Relaxed structures from a DFT study of CCHCHO adsorbed on Cu(111)

They can include metastable forms and reference structures, such as a clean host or a free molecule. Learned potentials proposed many of the starting structures, and made any amorphous part.

A slab (C3Cu64H2O), relaxed in rev-vdW-DF2 with the first 32 atoms held:
70
Lattice="10.2041 0 0 -5.102 8.837 0 0 0 22.5" pbc="T T F"
Cu 1.276 0.736 6
Cu 3.826 0.736 6
Cu 6.378 0.736 6
Cu 8.929 0.736 6
Cu 0 2.946 6
Cu 2.551 2.946 6
Cu 5.102 2.946 6
Cu 7.653 2.946 6
Cu -1.276 5.155 6
Cu 1.275 5.155 6
Cu 3.826 5.155 6
Cu 6.378 5.155 6
Cu -2.551 7.364 6
Cu 0 7.364 6
Cu 2.551 7.364 6
Cu 5.102 7.364 6
Cu 0 0 8.083
Cu 2.551 0 8.083
Cu 5.102 0 8.083
Cu 7.653 0 8.083
Cu -1.276 2.209 8.083
Cu 1.275 2.209 8.083
Cu 3.826 2.209 8.083
Cu 6.378 2.209 8.083
Cu -2.551 4.418 8.083
Cu 0 4.418 8.083
Cu 2.551 4.418 8.083
Cu 5.102 4.418 8.083
Cu -3.827 6.628 8.083
Cu -1.276 6.628 8.083
Cu 1.276 6.628 8.083
Cu 3.826 6.628 8.083
Cu -0.036 1.496 10.149
Cu 7.624 1.489 10.149
Cu -1.304 3.704 10.14
Cu 6.349 3.703 10.142
Cu -0.034 5.906 10.14
Cu 2.514 5.912 10.149
Cu 5.076 5.909 10.137
Cu -3.854 8.115 10.138
Cu -1.308 8.115 10.141
Cu 1.247 8.118 10.149
Cu 3.802 8.116 10.134
Cu 2.518 1.513 10.184
Cu 5.07 1.491 10.152
Cu 1.259 3.692 10.16
Cu 3.775 3.691 10.184
Cu -2.553 5.893 10.18
Cu 1.227 0.73 12.192
Cu 3.795 0.748 12.203
Cu 8.881 0.745 12.196
Cu 6.339 0.759 12.215
Cu -0.06 2.926 12.209
Cu 5.076 2.968 12.203
Cu 7.588 2.958 12.195
Cu 1.264 5.219 12.206
Cu 3.809 5.202 12.191
Cu 6.334 5.179 12.209
Cu -2.594 7.391 12.209
Cu -0.043 7.415 12.195
Cu 2.52 7.402 12.196
Cu 5.064 7.387 12.21
Cu 2.511 2.969 12.382
Cu -1.339 5.192 12.357
C 0.022 4.408 13.481
O 2.476 2.998 14.406
C 0.41 4.199 14.786
C 1.607 3.508 15.165
H -0.204 4.566 15.618
H 1.79 3.412 16.252

A slab (C3Cu64H2O), relaxed in rev-vdW-DF2 with the first 32 atoms held:
70
Lattice="10.2041 0 0 -5.102 8.837 0 0 0 22.5" pbc="T T F"
Cu 1.276 0.736 6
Cu 3.826 0.736 6
Cu 6.378 0.736 6
Cu 8.929 0.736 6
Cu 0 2.946 6
Cu 2.551 2.946 6
Cu 5.102 2.946 6
Cu 7.653 2.946 6
Cu -1.276 5.155 6
Cu 1.275 5.155 6
Cu 3.826 5.155 6
Cu 6.378 5.155 6
Cu -2.551 7.364 6
Cu 0 7.364 6
Cu 2.551 7.364 6
Cu 5.102 7.364 6
Cu 0 0 8.083
Cu 2.551 0 8.083
Cu 5.102 0 8.083
Cu 7.653 0 8.083
Cu -1.276 2.209 8.083
Cu 1.275 2.209 8.083
Cu 3.826 2.209 8.083
Cu 6.378 2.209 8.083
Cu -2.551 4.418 8.083
Cu 0 4.418 8.083
Cu 2.551 4.418 8.083
Cu 5.102 4.418 8.083
Cu -3.827 6.628 8.083
Cu -1.276 6.628 8.083
Cu 1.276 6.628 8.083
Cu 3.826 6.628 8.083
Cu -0.035 1.489 10.136
Cu 2.514 1.489 10.137
Cu 5.074 1.493 10.144
Cu 7.625 1.492 10.144
Cu 1.242 3.704 10.147
Cu 3.797 3.699 10.143
Cu 6.351 3.702 10.149
Cu -0.033 5.905 10.113
Cu 5.076 5.912 10.142
Cu -3.859 8.116 10.14
Cu -1.299 8.115 10.142
Cu -1.306 3.716 10.175
Cu -2.558 5.901 10.174
Cu 2.516 5.927 10.18
Cu 1.259 8.113 10.183
Cu 3.769 8.106 10.184
Cu 1.234 0.759 12.202
Cu 3.779 0.773 12.193
Cu 6.332 0.8 12.194
Cu 8.889 0.773 12.191
Cu -0.043 2.932 12.201
Cu 2.519 2.958 12.196
Cu 5.061 2.972 12.219
Cu 7.606 2.971 12.206
Cu 1.25 5.142 12.206
Cu 3.812 5.159 12.188
Cu 6.34 5.175 12.211
Cu -2.62 7.405 12.206
Cu -0.059 7.435 12.209
Cu 5.071 7.382 12.195
Cu -1.34 5.152 12.371
Cu 2.509 7.396 12.387
C 0.01 5.968 13.485
O 2.463 7.382 14.403
C 0.421 6.146 14.787
C 1.607 6.856 15.165
H -0.167 5.737 15.618
H 1.798 6.946 16.251

A slab (C3Cu64H2O), relaxed in rev-vdW-DF2 with the first 32 atoms held:
70
Lattice="10.2041 0 0 -5.102 8.837 0 0 0 22.5" pbc="T T F"
Cu 1.276 0.736 6
Cu 3.826 0.736 6
Cu 6.378 0.736 6
Cu 8.929 0.736 6
Cu 0 2.946 6
Cu 2.551 2.946 6
Cu 5.102 2.946 6
Cu 7.653 2.946 6
Cu -1.276 5.155 6
Cu 1.275 5.155 6
Cu 3.826 5.155 6
Cu 6.378 5.155 6
Cu -2.551 7.364 6
Cu 0 7.364 6
Cu 2.551 7.364 6
Cu 5.102 7.364 6
Cu 0 0 8.083
Cu 2.551 0 8.083
Cu 5.102 0 8.083
Cu 7.653 0 8.083
Cu -1.276 2.209 8.083
Cu 1.275 2.209 8.083
Cu 3.826 2.209 8.083
Cu 6.378 2.209 8.083
Cu -2.551 4.418 8.083
Cu 0 4.418 8.083
Cu 2.551 4.418 8.083
Cu 5.102 4.418 8.083
Cu -3.827 6.628 8.083
Cu -1.276 6.628 8.083
Cu 1.276 6.628 8.083
Cu 3.826 6.628 8.083
Cu -0.04 1.468 10.142
Cu 2.52 1.496 10.143
Cu 5.076 1.494 10.148
Cu -1.308 3.703 10.127
Cu 1.257 3.712 10.122
Cu 3.795 3.712 10.149
Cu 6.342 3.703 10.139
Cu 5.064 5.917 10.144
Cu -3.855 8.103 10.139
Cu -1.303 8.116 10.15
Cu 7.643 1.476 10.178
Cu -2.557 5.895 10.176
Cu -0.024 5.903 10.161
Cu 2.493 5.908 10.19
Cu 1.247 8.114 10.152
Cu 3.797 8.141 10.188
Cu -0.019 2.913 12.097
Cu 1.275 0.727 12.174
Cu 3.794 0.763 12.209
Cu 6.325 0.765 12.201
Cu 2.534 2.968 12.199
Cu 5.057 2.98 12.209
Cu 7.575 2.988 12.165
Cu 3.786 5.189 12.217
Cu 6.326 5.192 12.206
Cu -2.582 7.376 12.212
Cu -0.035 7.414 12.205
Cu 2.518 7.407 12.213
Cu 5.068 7.391 12.216
Cu -1.31 5.174 12.323
Cu 8.901 0.79 12.389
Cu 1.245 5.224 12.387
C 0.005 4.228 13.493
O 9.006 1.612 14.318
C -0.284 3.812 14.778
C -0.876 2.548 15.102
H -0.06 4.458 15.637
H -1.078 2.375 16.177

A slab (C3Cu64H2O), relaxed in rev-vdW-DF2 with the first 32 atoms held:
70
Lattice="10.2041 0 0 -5.102 8.837 0 0 0 22.5" pbc="T T F"
Cu 1.276 0.736 6
Cu 3.826 0.736 6
Cu 6.378 0.736 6
Cu 8.929 0.736 6
Cu 0 2.946 6
Cu 2.551 2.946 6
Cu 5.102 2.946 6
Cu 7.653 2.946 6
Cu -1.276 5.155 6
Cu 1.275 5.155 6
Cu 3.826 5.155 6
Cu 6.378 5.155 6
Cu -2.551 7.364 6
Cu 0 7.364 6
Cu 2.551 7.364 6
Cu 5.102 7.364 6
Cu 0 0 8.083
Cu 2.551 0 8.083
Cu 5.102 0 8.083
Cu 7.653 0 8.083
Cu -1.276 2.209 8.083
Cu 1.275 2.209 8.083
Cu 3.826 2.209 8.083
Cu 6.378 2.209 8.083
Cu -2.551 4.418 8.083
Cu 0 4.418 8.083
Cu 2.551 4.418 8.083
Cu 5.102 4.418 8.083
Cu -3.827 6.628 8.083
Cu -1.276 6.628 8.083
Cu 1.276 6.628 8.083
Cu 3.826 6.628 8.083
Cu 2.51 1.486 10.149
Cu 5.076 1.488 10.139
Cu -1.302 3.701 10.149
Cu 1.252 3.701 10.146
Cu 3.797 3.698 10.132
Cu 6.344 3.701 10.143
Cu -2.578 5.912 10.146
Cu -1.306 8.126 10.139
Cu -0.033 1.486 10.15
Cu 7.642 1.488 10.162
Cu -0.021 5.91 10.161
Cu 2.519 5.921 10.179
Cu 5.073 5.927 10.159
Cu -3.868 8.12 10.152
Cu 1.271 8.109 10.185
Cu 3.781 8.108 10.154
Cu 1.252 0.777 12.223
Cu 3.784 0.764 12.206
Cu 6.32 0.783 12.2
Cu -0.036 2.985 12.196
Cu 2.519 2.963 12.201
Cu 5.066 2.966 12.208
Cu 7.609 2.989 12.206
Cu 1.221 5.144 12.204
Cu 3.81 5.132 12.178
Cu -1.32 5.18 12.214
Cu 6.351 5.175 12.205
Cu -2.583 7.387 12.202
Cu -0.07 7.4 12.19
Cu 8.905 0.832 12.272
Cu 5.098 7.376 12.273
Cu 2.485 7.344 12.399
C 3.912 8.256 13.52
O 1.872 6.622 14.339
C 3.718 7.987 14.863
C 2.652 7.12 15.211
H 4.348 8.421 15.645
H 2.474 6.861 16.27

A slab (C3Cu64H2O), relaxed in rev-vdW-DF2 with the first 32 atoms held:
70
Lattice="10.2041 0 0 -5.102 8.837 0 0 0 22.5" pbc="T T F"
Cu 1.276 0.736 6
Cu 3.826 0.736 6
Cu 6.378 0.736 6
Cu 8.929 0.736 6
Cu 0 2.946 6
Cu 2.551 2.946 6
Cu 5.102 2.946 6
Cu 7.653 2.946 6
Cu -1.276 5.155 6
Cu 1.275 5.155 6
Cu 3.826 5.155 6
Cu 6.378 5.155 6
Cu -2.551 7.364 6
Cu 0 7.364 6
Cu 2.551 7.364 6
Cu 5.102 7.364 6
Cu 0 0 8.083
Cu 2.551 0 8.083
Cu 5.102 0 8.083
Cu 7.653 0 8.083
Cu -1.276 2.209 8.083
Cu 1.275 2.209 8.083
Cu 3.826 2.209 8.083
Cu 6.378 2.209 8.083
Cu -2.551 4.418 8.083
Cu 0 4.418 8.083
Cu 2.551 4.418 8.083
Cu 5.102 4.418 8.083
Cu -3.827 6.628 8.083
Cu -1.276 6.628 8.083
Cu 1.276 6.628 8.083
Cu 3.826 6.628 8.083
Cu -0.032 1.485 10.146
Cu 5.074 1.489 10.135
Cu 7.619 1.489 10.14
Cu -1.308 3.701 10.15
Cu -2.582 5.909 10.142
Cu -0.032 5.911 10.149
Cu 2.525 5.913 10.145
Cu 1.243 8.122 10.141
Cu 2.521 1.49 10.154
Cu 1.244 3.7 10.153
Cu 3.797 3.699 10.153
Cu 6.342 3.717 10.169
Cu 5.077 5.911 10.156
Cu -3.857 8.114 10.155
Cu -1.324 8.114 10.169
Cu 3.818 8.106 10.171
Cu 1.232 0.788 12.198
Cu 3.793 0.769 12.201
Cu 6.335 0.761 12.212
Cu 8.879 0.772 12.207
Cu -0.039 2.969 12.216
Cu 2.51 2.97 12.221
Cu 5.058 2.958 12.2
Cu 7.616 2.955 12.204
Cu -1.295 5.168 12.216
Cu 1.237 5.178 12.216
Cu 3.762 5.168 12.198
Cu -0.029 7.392 12.205
Cu 2.495 7.39 12.207
Cu 6.35 5.146 12.264
Cu -2.559 7.391 12.265
Cu 5.019 7.412 12.321
C 6.325 6.663 13.536
H -1.739 5.468 14.55
C -3.667 6.472 14.857
C -2.45 5.799 15.371
H 5.829 6.795 15.629
O -2.212 5.602 16.543
